Relaxed point defects in KLi3SiO4 (P1)

Each is one defect in a periodic cell, named by the atoms that it adds and removes. Nearby atoms may have rearranged, and its site needn't be the most stable one. Unless it was free, the lattice is the bulk crystal's, which may come from another functional.

One interstitial O atom (K5Li15O21Si5), relaxed in r2SCAN with the lattice free:
46
Lattice="6.1155 0.2695 0.0222 -1.0547 7.2041 0.0356 -11.1646 11.5019 11.6017" pbc="T T T"
O 2.327 1.042 0.233
O 0.832 3.911 0.634
Li 4.755 3.153 1.033
Si 2.506 7.477 1.031
Li 2.437 4.936 1.152
K -0.553 6.281 1.346
Li 1.597 2.343 1.406
O 3.693 8.508 1.454
O 1.948 6.589 2.29
O -2.266 3.82 2.41
Li -2.014 8.074 3.26
O 0.948 9.544 3.269
Li -2.992 5.498 3.412
K 0.174 4.46 3.538
Li 1.235 7.694 3.716
Si -3.985 10.246 3.705
O -1.562 6.333 3.892
O -0.514 7.347 3.993
O -2.824 9.335 4.594
O -4.508 11.379 4.768
Li -0.988 6.485 5.622
O -4.295 7.31 5.593
K -0.184 9.56 5.709
Si -3.201 8.402 6.009
Li -5.395 12.633 5.984
Li -3.135 11.116 6.112
O -1.431 11.995 6.414
O -1.886 7.761 6.715
O -3.742 9.537 7.05
Si -6.965 11.632 7.928
O -5.423 12.245 7.896
K -6.558 14.759 8.128
Li -3.392 13.711 8.209
Li -2.292 9.152 8.361
Li -4.646 10.517 8.362
O -6.821 10.083 8.476
O -7.95 12.492 8.927
O -9.936 14.666 9.667
O -4.948 17.322 10.161
Li -8.452 11.087 10.257
Li -7.205 16.838 10.319
Li -8.38 13.737 10.42
K -5.204 12.634 10.544
O -6.331 15.148 10.749
Si -10.911 15.508 10.7
O -8.075 17.862 11.57
